Relaxed crystal structures

Ag6Mo10O33 (P-1), relaxed in r2SCAN+rVV10:
{"group": "P-1", "cell": {"a": 7.5, "b": 8.069, "c": 11.198, "alpha": 83.7, "beta": 77.24, "gamma": 74.52}, "sites": [["Ag", "2i", 0.1602, 0.4814, 0.209], ["Ag", "2i", 0.3478, 0.0167, 0.2479], ["Ag", "2i", 0.4924, 0.4466, 0.761], ["Mo", "2i", 0.0695, 0.7615, 0.5079], ["Mo", "2i", 0.1482, 0.2068, 0.9706], ["Mo", "2i", 0.1801, 0, 0.685], ["Mo", "2i", 0.2935, 0.7952, 0.9832], ["Mo", "2i", 0.4333, 0.2301, 0.4917], ["O", "1a", 0, 0, 0], ["O", "2i", 0.032, 0.0128, 0.3755], ["O", "2i", 0.0394, 0.6136, 0.6267], ["O", "2i", 0.0951, 0.1752, 0.7754], ["O", "2i", 0.1092, 0.664, 0.0205], ["O", "2i", 0.1758, 0.2137, 0.1199], ["O", "2i", 0.182, 0.6486, 0.3798], ["O", "2i", 0.1842, 0.1773, 0.5197], ["O", "2i", 0.2166, 0.8247, 0.7886], ["O", "2i", 0.2549, 0.359, 0.889], ["O", "2i", 0.2943, 0.8233, 0.5311], ["O", "2i", 0.3266, 0.8008, 0.1313], ["O", "2i", 0.3501, 0.0077, 0.9198], ["O", "2i", 0.3893, 0.3912, 0.5886], ["O", "2i", 0.4031, 0.3275, 0.3498], ["O", "2i", 0.442, 0.0176, 0.6221], ["O", "2i", 0.4906, 0.6479, 0.9149]]}

AgNbMoO6 (Pnma), relaxed in r2SCAN+rVV10:
{"group": "Pnma", "cell": {"a": 14.092, "b": 3.752, "c": 9.125}, "sites": [["Ag", "4c", 0.0932, 0.25, -0.0045], ["Nb", "4c", 0.9613, 0.25, 0.6503], ["Mo", "4c", 0.8345, 0.25, 0.3331], ["O", "4c", 0.9997, 0.25, 0.392], ["O", "4c", 0.1247, 0.25, 0.6462], ["O", "4c", 0.7143, 0.25, 0.3282], ["O", "4c", 0.845, 0.25, 0.5623], ["O", "4c", 0.9489, 0.25, 0.8443], ["O", "4c", 0.867, 0.25, 0.1472]]}
